Relaxed structures: Im-3m Cr(100) on Pnma SrNbO3(010)

4 cells of Cr(100) on 1 of SrNbO3(010), with [001] along [100]; the film is strained by −3.7% and −3.8% in the plane and +4.1% along its normal. The learned potential PET-MAD placed the film on the substrate, for up to three pairs of terminations. DFT then relaxed up to 6 Å on each side of the interface, with the rest of the substrate held and the rest of the film rigid, and the same atoms of each slab alone.

The interface (Cr32Nb6O18Sr6), relaxed in r2SCAN+rVV10:
62
Lattice="5.6759 0 0 0 5.6838 0 0 0 35.84" pbc="T T F"
O 0.062 0.276 6.564
O 2.923 2.554 6.564
Sr 2.696 0.089 6.723
Sr 5.523 2.749 6.725
O 1.268 4.12 8.398
O 4.104 4.405 8.402
Nb 2.821 2.851 8.549
Nb 5.66 5.675 8.549
O 1.55 1.28 8.74
O 4.391 1.563 8.749
Sr 2.918 0.006 10.622
Sr 0.081 2.835 10.625
O 2.805 3.05 10.568
O 5.65 5.47 10.568
O 1.547 1.292 12.437
O 4.385 1.546 12.434
Nb 2.843 2.849 12.624
Nb 0.005 5.673 12.625
O 1.284 4.125 12.689
O 4.122 4.397 12.685
O 0.007 0.125 14.575
O 2.848 2.713 14.575
Sr 2.832 0.007 14.817
Sr 5.67 2.831 14.818
O 1.42 4.264 16.529
O 4.258 4.258 16.529
O 1.411 1.425 16.582
O 4.249 1.413 16.583
Nb 5.674 0.005 16.766
Nb 2.836 2.833 16.766
Cr 1.413 1.422 18.573
Cr 4.251 1.417 18.574
Cr 1.416 4.262 18.551
Cr 4.254 4.261 18.551
Cr 2.833 2.843 19.974
Cr 5.67 2.841 19.982
Cr 2.832 5.682 19.982
Cr 5.671 5.68 19.974
Cr 1.413 1.419 21.479
Cr 4.251 1.419 21.479
Cr 1.414 4.261 21.475
Cr 4.252 4.261 21.475
Cr 2.833 2.84 22.963
Cr 5.67 2.841 22.969
Cr 2.832 5.682 22.969
Cr 5.67 5.682 22.963
Cr 1.413 1.419 24.44
Cr 4.251 1.419 24.44
Cr 1.413 4.261 24.44
Cr 4.251 4.261 24.44
Cr 2.832 2.84 25.977
Cr 5.67 2.84 25.977
Cr 2.832 5.682 25.977
Cr 5.67 5.682 25.977
Cr 1.413 1.419 27.513
Cr 4.251 1.419 27.513
Cr 1.413 4.261 27.513
Cr 4.251 4.261 27.513
Cr 2.832 2.84 29.049
Cr 5.67 2.84 29.049
Cr 2.832 5.682 29.049
Cr 5.67 5.682 29.049

The strained slab of Im-3m Cr(100) alone (Cr32), relaxed in r2SCAN+rVV10:
32
Lattice="5.6759 0 0 0 5.6838 0 0 0 24" pbc="T T F"
Cr 1.415 1.422 6.742
Cr 4.253 1.422 6.742
Cr 1.415 4.264 6.742
Cr 4.253 4.264 6.742
Cr 2.833 0.001 8.252
Cr 5.671 0.001 8.252
Cr 2.833 2.843 8.252
Cr 5.671 2.843 8.252
Cr 1.414 1.422 9.773
Cr 4.252 1.422 9.773
Cr 1.414 4.264 9.773
Cr 4.252 4.264 9.773
Cr 2.833 0.001 11.272
Cr 5.671 0.001 11.272
Cr 2.833 2.843 11.272
Cr 5.671 2.843 11.272
Cr 1.414 1.422 12.768
Cr 4.252 1.422 12.768
Cr 1.414 4.264 12.768
Cr 4.252 4.264 12.768
Cr 2.833 0.001 14.305
Cr 5.671 0.001 14.305
Cr 2.833 2.843 14.305
Cr 5.671 2.843 14.305
Cr 1.414 1.422 15.841
Cr 4.252 1.422 15.841
Cr 1.414 4.264 15.841
Cr 4.252 4.264 15.841
Cr 2.833 0.001 17.377
Cr 5.671 0.001 17.377
Cr 2.833 2.843 17.377
Cr 5.671 2.843 17.377
